Relaxed structures from a DFT study of an N dangling bond (backed by three Ga) near the interface of Al2O3 on Al0.25Ga0.75N(0001)

They can include metastable forms and reference structures, such as a clean host or a free molecule. Learned potentials proposed many of the starting structures, and made any amorphous part.

A reaction's end (Al71Ga56H5N75O79, charge +1), relaxed in r2SCAN:
286
Lattice="11.4785 0 0 -0.4415 11.47 0 -0.3357 -0.4538 23.5157" pbc="T T T"
N 5.589 3.175 0.03
N 3.508 0.886 0.05
N 2.548 3.981 0.109
N 10.97 4.779 0.139
N 7.866 5.488 0.076
N 0.812 10.029 0.147
N 0.369 1.666 0.237
N 8.748 2.393 0.172
N 4.723 6.294 0.194
N 6.935 8.6 0.176
N 6.553 0.165 0.322
N 1.749 7.062 0.292
N 3.966 9.334 0.255
N 9.131 10.916 0.338
N 10.049 7.822 0.351
Ga 7.372 3.716 0.706
Al 5.195 1.455 0.752
Ga 2.187 2.176 0.758
Ga 10.493 2.994 0.788
Ga 4.333 4.471 0.77
Ga 1.242 5.236 0.826
Ga 9.585 5.983 0.841
Ga 6.555 6.765 0.78
Ga 2.578 10.607 0.8
Ga 10.969 11.318 0.843
Al 8.301 0.713 0.898
Al 3.499 7.571 0.852
Ga 0.357 8.305 0.914
Ga 8.678 9.085 0.914
Al 5.683 9.836 0.872
N 5.177 1.392 2.681
N 2.159 2.164 2.718
N 10.52 2.963 2.729
N 7.399 3.72 2.692
N 4.32 4.486 2.723
N 6.527 6.795 2.732
N 3.401 7.555 2.736
N 2.559 10.663 2.743
N 8.246 0.677 2.771
N 1.248 5.292 2.77
N 9.616 6.002 2.784
N 0.395 8.286 2.835
N 8.728 9.084 2.825
N 5.666 9.889 2.752
N 10.953 11.361 2.775
Ga 5.641 3.192 3.334
Al 6.508 0.179 3.353
Al 3.449 0.928 3.355
Ga 0.369 1.69 3.377
Ga 8.736 2.47 3.371
Ga 2.556 3.97 3.363
Ga 10.956 4.739 3.403
Ga 7.831 5.497 3.37
Ga 4.757 6.281 3.359
Al 1.692 7.031 3.399
Ga 10.064 7.796 3.408
Ga 6.954 8.574 3.416
Ga 3.877 9.355 3.364
Ga 0.812 10.103 3.418
Ga 9.165 10.883 3.412
N 6.517 0.175 5.247
N 3.405 0.893 5.264
N 0.311 1.719 5.327
N 8.779 2.475 5.323
N 5.642 3.213 5.285
N 2.544 3.972 5.308
N 7.805 5.541 5.319
N 4.794 6.31 5.313
N 1.668 7.027 5.289
N 10.03 7.833 5.349
N 3.839 9.38 5.308
N 10.926 4.702 5.355
N 6.986 8.556 5.362
N 0.826 10.119 5.356
N 9.168 10.833 5.357
Ga 8.281 0.677 5.933
Ga 5.175 1.428 5.91
Ga 7.41 3.732 5.929
Ga 4.319 4.505 5.902
Ga 9.6 6.021 5.932
Al 6.525 6.802 5.921
Ga 3.429 7.575 5.931
Ga 0.345 8.318 5.947
Al 8.729 9.081 5.942
Ga 5.631 9.864 5.923
Al 2.552 10.627 5.933
Ga 11.387 -0.088 5.969
Ga 2.098 2.187 5.957
Al 10.5 2.954 5.959
Ga 1.221 5.249 5.966
N 4.262 4.497 7.84
N 6.521 6.807 7.807
N 8.742 9.094 7.833
N 2.565 10.604 7.827
N -0.063 -0.053 7.921
N 8.277 0.706 7.885
N 5.156 1.448 7.856
N 2.053 2.227 7.932
N 10.487 2.902 7.867
N 7.428 3.702 7.88
N 1.242 5.223 7.937
N 9.605 6.012 7.869
N 3.426 7.62 7.881
N 0.34 8.311 7.891
N 5.577 9.874 7.866
Ga 5.618 3.238 8.448
Ga 4.749 6.297 8.431
Ga 6.951 8.618 8.448
Ga 6.495 0.191 8.502
Ga 3.394 0.918 8.507
Al 0.321 1.688 8.54
Al 8.735 2.446 8.467
Al 2.565 3.971 8.485
Ga 10.892 4.72 8.506
Ga 7.829 5.526 8.478
Ga 1.67 7.051 8.515
Ga 10.049 7.792 8.51
Al 3.85 9.377 8.477
Ga 0.804 10.092 8.531
Ga 9.186 10.883 8.493
N 8.75 2.465 10.351
N 5.585 3.277 10.387
N 2.636 3.986 10.396
N 7.793 5.544 10.427
N 4.749 6.278 10.353
N 6.918 8.701 10.383
N 3.843 9.416 10.374
N 9.201 10.885 10.431
N 6.447 0.205 10.458
N 3.366 0.888 10.475
N 0.288 1.686 10.491
N 10.849 4.701 10.474
N 1.676 7.028 10.491
N 10.047 7.764 10.456
N 0.844 10.047 10.489
Ga 7.386 3.721 10.92
Ga 1.207 5.199 10.885
Ga 5.12 1.513 11.025
Ga 2.081 2.222 11.031
Al 10.431 2.932 11.026
Al 4.362 4.562 11.002
Ga 6.484 6.872 10.967
Ga 3.476 7.604 10.976
Ga 8.73 9.113 10.986
Al 5.578 9.916 10.998
Ga 8.265 0.676 11.062
Ga 0.324 8.267 11.142
Al 2.54 10.602 11.108
Ga -0.076 -0.189 11.157
Ga 9.52 6.021 11.179
H 8.288 0.633 12.59
O 1.08 4.967 12.716
O 6.546 7.36 12.738
O 5.304 9.942 12.74
O 7.313 3.398 12.759
O 4.697 4.755 12.782
O 3.839 7.507 12.788
O 9.023 8.976 12.811
O 4.746 2.012 12.854
O 10.378 2.983 12.854
O -0.266 10.678 12.942
O 2.56 10.808 12.906
O 1.898 2.405 12.955
O 8.955 6.14 13.013
O 0.205 7.877 13.038
Al 5.675 3.391 13.642
Al 0.529 3.473 13.577
Al 8.105 7.679 13.55
Al 8.739 2.907 13.748
Al 5.282 8.329 13.701
Al 3.973 6.061 13.796
Al 0.809 6.37 13.763
Al 4.133 10.776 13.844
Al 10.531 9.197 13.916
Al 3.327 2.138 13.977
Al 1.091 11.162 14.146
O 8.615 1.312 14.557
O 2.384 6.13 14.63
O -0.42 5.528 14.662
O 0.335 0.898 14.834
Al 9.292 5.763 14.793
O 6.922 8.586 14.767
O 5.506 0.433 14.855
O 4.134 3.467 14.897
O 5.061 6.798 14.939
O 4.221 9.346 14.876
O 3.065 0.689 15.006
O 9.508 7.663 15.007
Al 10.096 0.481 15.142
O 6.676 2.951 15.107
O 9.022 4.001 15.063
O 0.699 9.662 15.106
O 9.442 10.226 15.08
O 0.804 3.448 15.311
Al 7.015 1.121 15.439
O 7.497 5.882 15.571
Al 7.983 9.575 15.828
Al 6.471 7.265 16.018
Al 7.492 4.162 16.201
Al 0.461 1.995 16.335
Al -0.141 4.822 16.313
Al 4.476 0.785 16.391
Al 2.374 6.319 16.395
O 7.263 11.05 16.41
O 10.24 1.354 16.647
Al 4.346 3.826 16.629
Al 4.017 9.048 16.558
O 2.543 8.065 16.666
Al 0.962 8.965 16.686
O 9.724 5.756 16.874
O 0.759 6.191 16.915
Al 9.581 7.531 16.926
O 7.942 8.245 17.025
O 6.146 1.371 17.061
O 5.291 7.971 17.242
O 3.835 2.261 17.293
O 5.924 4.418 17.266
O 3.264 5.1 17.312
O 10.777 8.813 17.305
O 3.93 10.68 17.338
O 1.445 1.167 17.483
O -0.192 3.445 17.501
O 8.495 3.716 17.68
Al 7.18 0.333 17.938
Al 9.637 2.4 17.909
O 1.553 9.691 18.261
Al 1.583 -0.101 18.554
Al 9.085 5.258 18.563
O 8.539 1.112 18.655
O 9.738 7.197 18.925
Al 3.459 2.282 19.034
Al 5.079 7.596 18.962
Al 10.331 9.18 19.016
Al 5.937 4.571 19.073
O 5.924 10.727 19.097
O 2.144 3.535 19.212
Al 2.927 5.226 19.23
O 8.79 10.079 19.244
Al 4.086 10.574 19.226
Al 0.295 3.409 19.292
O 4.664 5.921 19.32
O 3.742 8.745 19.289
O -0.447 10.979 19.325
O 3.172 0.471 19.426
O 10.646 2.052 19.412
O 1.695 6.558 19.389
O 10.66 4.87 19.465
Al 1.956 8.357 19.539
Al 9.911 0.412 19.566
O 4.922 3.175 19.621
O 7.559 5.147 19.597
Al -0.178 6.577 19.71
Al 7.174 9.621 19.688
O 6.524 8.038 19.794
O 0.16 8.433 20.007
H 0.82 -0.059 20.706
O 0.555 3.542 21.196
O 3.069 5.019 21.159
O 3.934 10.582 21.173
O 9.381 0.541 21.304
O 6.763 1.959 21.259
O 3.398 2.175 21.338
O 1.439 -0.334 21.423
O 2.073 8.613 21.365
Al 5.314 2.862 21.503
O 8.964 3.762 21.475
O 5.827 4.693 21.452
Al 7.619 5.052 21.54
O 10.829 6.276 21.476
O 7.274 9.694 21.469
Al 3.153 0.387 21.641
O 8.023 6.847 21.614
O 4.837 7.577 21.58
Al 2.241 3.555 21.747
Al 6.645 8.014 21.746
O 10.039 9.168 21.659
Al 8.383 2.031 21.799
Al 10.613 4.455 21.755
Al 4.484 5.82 21.843
Al 0.459 9.372 21.761
Al 3.696 8.941 21.913
Al 9.626 7.432 22.046
Al 8.777 10.401 22.038
H 0.016 1.191 22.733
H 6.259 -0.29 22.813
H 1.36 6.622 22.788

A reaction's end (Al71Ga56H5N75O79, charge +1), relaxed in r2SCAN:
286
Lattice="11.4785 0 0 -0.4415 11.47 0 -0.3357 -0.4538 23.5157" pbc="T T T"
N 3.51 0.884 0.05
N 5.591 3.172 0.03
N 2.55 3.978 0.109
N 10.972 4.777 0.139
N 7.868 5.485 0.076
N 0.814 10.027 0.147
N 0.37 1.664 0.237
N 8.749 2.39 0.172
N 4.725 6.292 0.195
N 6.937 8.597 0.177
N 6.554 0.163 0.322
N 1.75 7.059 0.293
N 3.968 9.331 0.256
N 9.132 10.913 0.338
N 10.051 7.82 0.351
Ga 7.374 3.713 0.706
Al 5.196 1.452 0.752
Ga 2.188 2.173 0.758
Ga 10.494 2.992 0.788
Ga 4.335 4.468 0.771
Ga 1.244 5.233 0.826
Ga 9.586 5.981 0.841
Ga 6.557 6.763 0.78
Ga 2.58 10.605 0.8
Ga 10.971 11.316 0.844
Al 8.303 0.711 0.899
Al 3.501 7.569 0.853
Ga 0.359 8.302 0.915
Ga 8.68 9.083 0.914
Al 5.685 9.834 0.872
N 5.179 1.389 2.681
N 2.16 2.162 2.718
N 10.522 2.961 2.73
N 7.401 3.718 2.692
N 4.321 4.484 2.723
N 6.529 6.793 2.733
N 3.403 7.553 2.736
N 2.561 10.66 2.744
N 8.247 0.675 2.771
N 1.25 5.29 2.77
N 9.617 6 2.784
N 0.397 8.283 2.835
N 8.73 9.081 2.825
N 5.667 9.886 2.753
N 10.955 11.359 2.776
Ga 5.642 3.19 3.334
Al 6.509 0.177 3.353
Al 3.451 0.925 3.355
Ga 0.37 1.688 3.377
Ga 8.738 2.467 3.371
Ga 2.558 3.967 3.363
Ga 10.958 4.737 3.403
Ga 7.832 5.495 3.371
Ga 4.759 6.278 3.359
Al 1.694 7.029 3.399
Ga 10.066 7.794 3.409
Ga 6.956 8.571 3.417
Ga 3.879 9.353 3.365
Ga 0.814 10.101 3.419
Ga 9.166 10.881 3.412
N 6.519 0.173 5.247
N 3.406 0.89 5.264
N 0.313 1.716 5.327
N 8.781 2.472 5.323
N 5.643 3.21 5.285
N 2.546 3.97 5.308
N 7.807 5.538 5.319
N 4.795 6.308 5.313
N 1.669 7.024 5.29
N 10.031 7.831 5.349
N 3.841 9.377 5.308
N 10.928 4.699 5.356
N 6.987 8.554 5.362
N 0.827 10.117 5.356
N 9.17 10.831 5.357
Ga 8.282 0.675 5.933
Ga 5.177 1.426 5.91
Ga 7.412 3.729 5.929
Ga 4.32 4.503 5.902
Ga 9.601 6.018 5.932
Al 6.527 6.8 5.921
Ga 3.431 7.572 5.931
Ga 0.347 8.316 5.947
Al 8.73 9.078 5.942
Ga 5.632 9.862 5.923
Al 2.553 10.624 5.933
Ga 11.389 -0.09 5.969
Ga 2.099 2.185 5.957
Al 10.502 2.951 5.959
Ga 1.223 5.247 5.966
N 4.264 4.494 7.84
N 6.523 6.804 7.807
N 8.743 9.092 7.833
N 2.566 10.602 7.827
N -0.062 -0.055 7.921
N 8.278 0.703 7.885
N 5.158 1.446 7.856
N 2.054 2.225 7.932
N 10.488 2.899 7.867
N 7.43 3.699 7.88
N 1.243 5.221 7.937
N 9.607 6.009 7.869
N 3.428 7.618 7.881
N 0.342 8.308 7.892
N 5.579 9.871 7.866
Ga 5.62 3.235 8.449
Ga 4.751 6.294 8.431
Ga 6.952 8.615 8.448
Ga 6.496 0.188 8.502
Ga 3.395 0.916 8.507
Al 0.323 1.685 8.541
Al 8.736 2.444 8.467
Al 2.566 3.969 8.485
Ga 10.894 4.717 8.506
Ga 7.831 5.523 8.478
Ga 1.672 7.048 8.515
Ga 10.05 7.79 8.51
Al 3.852 9.374 8.477
Ga 0.806 10.09 8.531
Ga 9.187 10.881 8.493
N 8.751 2.462 10.351
N 5.587 3.275 10.387
N 2.638 3.983 10.396
N 7.794 5.541 10.427
N 4.75 6.276 10.354
N 6.92 8.698 10.383
N 3.844 9.413 10.373
N 9.202 10.882 10.431
N 6.449 0.203 10.457
N 3.368 0.886 10.475
N 0.29 1.683 10.491
N 10.85 4.698 10.473
N 1.677 7.025 10.492
N 10.048 7.762 10.456
N 0.846 10.045 10.489
Ga 7.388 3.719 10.92
Ga 1.209 5.197 10.885
Ga 5.122 1.511 11.025
Ga 2.083 2.219 11.031
Al 10.432 2.929 11.026
Al 4.363 4.56 11.003
Ga 6.485 6.87 10.967
Ga 3.477 7.601 10.976
Ga 8.732 9.111 10.986
Al 5.58 9.914 10.998
Ga 8.266 0.673 11.062
Ga 0.326 8.264 11.142
Al 2.542 10.6 11.107
Ga -0.075 -0.191 11.157
Ga 9.521 6.018 11.179
H 8.288 0.631 12.59
O 1.08 4.964 12.716
O 6.547 7.357 12.738
O 5.306 9.94 12.74
O 7.315 3.397 12.759
O 4.697 4.752 12.782
O 3.84 7.505 12.788
O 9.024 8.974 12.811
O 4.748 2.009 12.854
O 10.379 2.981 12.854
O -0.265 10.676 12.942
O 2.561 10.806 12.906
O 1.9 2.401 12.955
O 8.957 6.138 13.013
O 0.207 7.875 13.038
Al 8.106 7.677 13.55
Al 5.677 3.388 13.643
Al 0.531 3.469 13.577
Al 8.74 2.905 13.749
Al 5.283 8.327 13.7
Al 3.974 6.059 13.795
Al 0.81 6.367 13.762
Al 4.134 10.774 13.845
Al 10.533 9.195 13.916
Al 3.329 2.134 13.977
Al 1.092 11.159 14.145
O 8.617 1.309 14.557
O 2.386 6.127 14.63
O -0.418 5.527 14.663
O 0.338 0.896 14.834
Al 9.293 5.761 14.793
O 6.924 8.584 14.767
O 5.509 0.43 14.855
O 4.136 3.462 14.898
O 5.062 6.795 14.939
O 4.223 9.344 14.877
O 3.068 0.685 15.005
O 9.509 7.661 15.008
Al 10.099 0.478 15.142
O 6.679 2.948 15.106
O 9.024 3.999 15.063
O 0.7 9.66 15.106
O 9.444 10.224 15.08
O 0.805 3.446 15.311
Al 7.018 1.118 15.439
O 7.499 5.88 15.572
Al 7.985 9.573 15.828
Al 6.472 7.262 16.018
Al 7.494 4.16 16.201
Al 0.464 1.992 16.335
Al -0.14 4.82 16.313
Al 4.478 0.783 16.392
Al 2.376 6.316 16.394
O 7.265 11.047 16.41
O 10.243 1.352 16.647
Al 4.348 3.823 16.63
Al 4.019 9.046 16.558
O 2.544 8.063 16.665
Al 0.964 8.962 16.686
O 9.725 5.754 16.875
O 0.761 6.188 16.915
Al 9.583 7.528 16.927
O 7.944 8.243 17.026
O 6.148 1.368 17.061
O 5.293 7.969 17.243
O 3.837 2.258 17.295
O 5.926 4.415 17.266
O 3.266 5.098 17.312
O 10.778 8.811 17.305
O 3.932 10.678 17.339
O 1.447 1.163 17.483
O -0.189 3.442 17.501
O 8.497 3.713 17.68
Al 7.182 0.33 17.938
Al 9.639 2.397 17.909
O 1.555 9.688 18.261
Al 1.585 -0.104 18.554
Al 9.087 5.255 18.564
O 8.541 1.109 18.655
O 9.741 7.197 18.925
Al 3.461 2.279 19.036
Al 5.08 7.593 18.962
Al 10.334 9.178 19.017
Al 5.939 4.568 19.073
O 5.926 10.724 19.098
O 2.146 3.532 19.213
Al 2.929 5.224 19.23
O 8.791 10.076 19.245
Al 4.088 10.571 19.227
Al 0.297 3.406 19.292
O 4.666 5.918 19.321
O 3.743 8.743 19.289
O -0.445 10.976 19.325
O 3.173 0.468 19.427
O 10.648 2.049 19.412
O 1.697 6.556 19.389
O 10.661 4.867 19.465
Al 1.958 8.355 19.54
Al 9.913 0.41 19.566
O 4.924 3.173 19.622
O 7.561 5.144 19.597
Al -0.177 6.575 19.71
Al 7.176 9.618 19.688
O 6.526 8.035 19.794
O 0.162 8.431 20.007
H 0.82 -0.061 20.708
O 0.556 3.539 21.197
O 3.071 5.016 21.16
O 3.936 10.579 21.173
O 9.384 0.539 21.304
O 6.765 1.956 21.259
O 3.399 2.173 21.337
O 1.44 -0.337 21.423
O 2.074 8.611 21.366
Al 5.316 2.86 21.503
O 8.965 3.759 21.475
O 5.829 4.69 21.453
Al 7.62 5.05 21.541
O 10.83 6.274 21.476
O 7.275 9.692 21.47
Al 3.154 0.385 21.64
O 8.024 6.844 21.614
O 4.839 7.574 21.581
Al 2.242 3.553 21.748
Al 6.647 8.011 21.746
O 10.041 9.165 21.66
Al 8.384 2.029 21.799
Al 10.614 4.453 21.756
Al 4.485 5.818 21.844
Al 0.461 9.37 21.761
Al 3.698 8.939 21.914
Al 9.627 7.429 22.046
Al 8.779 10.399 22.038
H 0.017 1.188 22.734
H 6.26 -0.293 22.813
H 1.362 6.621 22.789

A reaction's end (Al71Ga56H5N75O79, charge +1), relaxed in r2SCAN:
286
Lattice="11.4785 0 0 -0.4415 11.47 0 -0.3357 -0.4538 23.5157" pbc="T T T"
N 3.495 0.888 0.017
N 5.582 3.182 0.026
N 0.808 10.086 0.05
N 8.731 2.401 0.123
N 2.531 3.999 0.119
N 10.951 4.798 0.099
N 7.848 5.507 0.053
N 0.374 1.686 0.193
N 4.717 6.297 0.192
N 6.933 8.616 0.164
N 6.543 0.171 0.305
N 1.742 7.082 0.272
N 10.05 7.847 0.317
N 3.957 9.332 0.254
N 9.129 10.931 0.312
Al 5.18 1.462 0.728
Ga 10.488 3.018 0.746
Ga 7.34 3.741 0.701
Ga 2.207 2.187 0.753
Ga 4.325 4.474 0.763
Ga 1.225 5.258 0.805
Ga 9.575 6.004 0.81
Ga 6.54 6.779 0.771
Al 3.492 7.576 0.845
Ga 2.574 10.623 0.763
Ga 10.979 11.335 0.808
Al 8.285 0.722 0.873
Ga 0.364 8.35 0.854
Ga 8.675 9.087 0.904
Al 5.67 9.845 0.861
N 8.245 0.687 2.746
N 5.175 1.397 2.668
N 2.16 2.173 2.711
N 10.518 2.97 2.69
N 7.401 3.73 2.68
N 4.319 4.495 2.719
N 6.527 6.807 2.724
N 3.4 7.562 2.729
N 5.665 9.898 2.743
N 2.554 10.672 2.719
N 10.953 11.375 2.741
N 1.24 5.306 2.753
N 9.615 6.016 2.757
N 0.397 8.31 2.79
N 8.729 9.096 2.811
Al 6.507 0.188 3.34
Al 3.45 0.932 3.343
Ga 5.638 3.197 3.322
Ga 2.553 3.984 3.349
Ga 3.873 9.366 3.35
Ga 0.369 1.701 3.357
Ga 8.738 2.478 3.354
Ga 10.953 4.749 3.38
Ga 7.834 5.51 3.357
Ga 4.756 6.288 3.351
Al 1.686 7.048 3.376
Ga 10.074 7.809 3.385
Ga 6.954 8.585 3.408
Ga 0.813 10.117 3.4
Ga 9.168 10.897 3.394
N 6.526 0.182 5.238
N 3.41 0.898 5.256
N 0.315 1.724 5.31
N 8.787 2.479 5.307
N 5.648 3.216 5.276
N 2.547 3.98 5.297
N 10.93 4.706 5.336
N 7.813 5.547 5.306
N 4.799 6.317 5.306
N 1.667 7.038 5.272
N 10.038 7.841 5.332
N 3.843 9.389 5.298
N 0.829 10.129 5.342
N 9.176 10.842 5.341
N 6.993 8.565 5.354
Ga 8.288 0.683 5.927
Ga 5.18 1.432 5.905
Ga 2.102 2.194 5.946
Al 10.507 2.96 5.949
Ga 7.418 3.736 5.917
Ga 4.324 4.51 5.892
Ga 9.609 6.028 5.92
Al 6.533 6.809 5.909
Ga 3.432 7.583 5.917
Ga 0.351 8.329 5.94
Al 8.738 9.089 5.932
Ga 5.636 9.871 5.917
Al 2.555 10.634 5.928
Ga -0.086 -0.08 5.964
Ga 1.225 5.258 5.952
N 4.274 4.497 7.832
N 6.537 6.809 7.795
N 8.758 9.101 7.827
N 2.57 10.608 7.828
N -0.055 -0.049 7.921
N 8.289 0.708 7.885
N 5.165 1.447 7.855
N 2.062 2.229 7.923
N 10.501 2.906 7.858
N 7.444 3.701 7.868
N 1.254 5.227 7.926
N 9.622 6.014 7.862
N 3.435 7.625 7.869
N 0.352 8.318 7.888
N 5.588 9.877 7.865
Ga 5.633 3.238 8.441
Ga 4.762 6.301 8.414
Ga 6.967 8.619 8.44
Ga 6.507 0.194 8.505
Ga 3.399 0.923 8.511
Al 0.334 1.691 8.543
Al 8.753 2.45 8.465
Al 2.576 3.971 8.48
Ga 10.911 4.721 8.505
Ga 7.844 5.524 8.466
Ga 1.682 7.054 8.509
Ga 10.061 7.795 8.507
Al 3.858 9.38 8.475
Ga 0.812 10.097 8.541
Ga 9.197 10.887 8.504
N 4.769 6.281 10.334
N 8.779 2.468 10.35
N 5.608 3.273 10.379
N 2.654 3.982 10.393
N 7.815 5.536 10.414
N 6.943 8.695 10.375
N 3.856 9.415 10.374
N 6.465 0.205 10.472
N 3.37 0.892 10.484
N 0.305 1.685 10.495
N 10.878 4.697 10.478
N 1.693 7.029 10.486
N 10.064 7.762 10.455
N 0.852 10.049 10.51
N 9.215 10.888 10.453
Ga 7.409 3.717 10.919
Ga 1.235 5.199 10.895
Ga 5.126 1.516 11.029
Al 10.459 2.932 11.047
Al 4.384 4.565 10.983
Ga 6.506 6.863 10.954
Ga 3.495 7.596 10.976
Ga 8.75 9.109 10.999
Al 5.601 9.903 10.986
Ga 8.283 0.689 11.07
Ga 2.086 2.23 11.063
Ga 0.342 8.259 11.145
Al 2.555 10.604 11.119
Ga -0.059 -0.178 11.187
Ga 9.543 6.009 11.165
H 8.32 0.714 12.609
O 4.735 4.764 12.747
O 1.151 4.985 12.73
O 6.601 7.327 12.726
O 5.352 9.882 12.728
O 4.736 2.032 12.85
O 7.344 3.374 12.758
O 3.862 7.465 12.784
O 9.066 8.965 12.827
O 10.407 2.975 12.877
O 2.6 10.799 12.921
O 1.865 2.416 12.994
O 9.008 6.105 13.002
O -0.244 10.741 13
O 0.232 7.885 13.056
Al 5.691 3.399 13.617
Al 8.158 7.644 13.55
Al 0.517 3.546 13.671
Al 5.32 8.263 13.69
Al 8.767 2.846 13.753
Al 3.971 6.016 13.809
Al 0.83 6.375 13.783
Al 4.183 10.701 13.815
Al 10.574 9.206 13.94
Al 3.321 2.171 13.982
Al 1.13 11.182 14.201
O -0.367 5.376 14.624
O 8.685 1.292 14.668
O 2.389 6.161 14.671
O 5.512 0.395 14.809
O 4.135 3.55 14.843
Al 9.328 5.697 14.778
O 6.957 8.546 14.759
O 5.096 6.751 14.919
O 4.243 9.284 14.862
O 3.048 0.728 15.024
O 9.586 7.59 14.986
O 0.391 0.807 15.087
O 6.676 2.918 15.083
O 9.036 3.945 15.069
O 0.753 9.674 15.135
O 9.46 10.177 15.134
Al 10.135 0.426 15.308
Al 7.012 1.095 15.426
O 0.828 3.343 15.417
O 7.526 5.845 15.522
Al 7.975 9.541 15.847
Al 6.498 7.217 16.003
Al 7.489 4.14 16.178
Al 4.466 0.754 16.343
Al -0.138 4.727 16.336
Al 2.338 6.329 16.441
O 7.242 11.014 16.416
Al 0.539 1.908 16.57
Al 4.345 3.86 16.585
Al 4.022 9.014 16.55
O 2.505 8.083 16.74
O 9.737 5.699 16.85
Al 1.001 9.122 16.776
O 10.292 1.176 16.895
Al 9.64 7.478 16.873
O 6.107 1.355 17.021
O 0.743 6.08 16.951
O 7.984 8.173 16.994
O 3.788 2.273 17.139
O 5.925 4.424 17.229
O 5.31 7.938 17.221
O 3.278 5.112 17.308
O 10.827 8.745 17.298
O 3.939 10.653 17.286
O -0.264 3.374 17.55
O 8.46 3.714 17.678
Al 7.104 0.308 17.92
O 1.483 1.323 18.02
Al 9.577 2.408 17.955
O 1.596 9.799 18.369
Al 9.071 5.265 18.563
O 8.418 1.128 18.669
Al 3.264 2.236 18.822
O 9.735 7.141 18.904
Al 5.072 7.572 18.941
Al 5.887 4.547 19.047
Al 10.281 9.121 18.981
Al 1.537 -0.1 19.104
O 8.685 10.03 19.145
O 5.884 10.701 19.076
O 2.087 3.585 19.213
Al 2.929 5.206 19.241
Al 4.068 10.56 19.203
O -0.604 10.851 19.167
Al 9.858 0.311 19.288
Al 0.268 3.324 19.329
O 4.652 5.915 19.323
O 3.755 8.722 19.263
O 1.708 6.55 19.375
O 3.391 0.52 19.467
O 10.537 2.005 19.487
O 4.781 3.193 19.53
O 10.638 4.821 19.504
Al 1.966 8.351 19.524
O 7.521 5.145 19.576
Al -0.152 6.552 19.684
Al 7.106 9.599 19.664
O 6.506 8.01 19.796
O 0.151 8.408 19.961
O 1.564 -0.335 21.03
O 6.676 1.945 21.191
O 0.524 3.467 21.221
O 3.039 5.021 21.176
O 3.981 10.532 21.189
O 9.422 0.53 21.264
O 2.068 8.586 21.345
O 3.393 2.196 21.421
Al 5.202 2.85 21.414
O 5.793 4.667 21.419
O 7.244 9.72 21.441
H 10.294 0.909 21.473
O 8.913 3.786 21.454
Al 7.573 5.086 21.507
O 10.839 6.272 21.454
Al 3.18 0.372 21.557
O 8.023 6.865 21.595
O 4.832 7.561 21.589
O 10.026 9.17 21.584
Al 0.499 9.498 21.621
Al 10.595 4.463 21.7
Al 6.625 8.014 21.738
Al 8.243 2.144 21.789
Al 2.226 3.544 21.755
Al 4.464 5.812 21.838
Al 3.683 8.924 21.908
Al 9.646 7.434 22.008
Al 8.76 10.313 22.037
H 0.179 1.237 22.697
H 6.222 -0.299 22.794
H 1.373 6.648 22.767
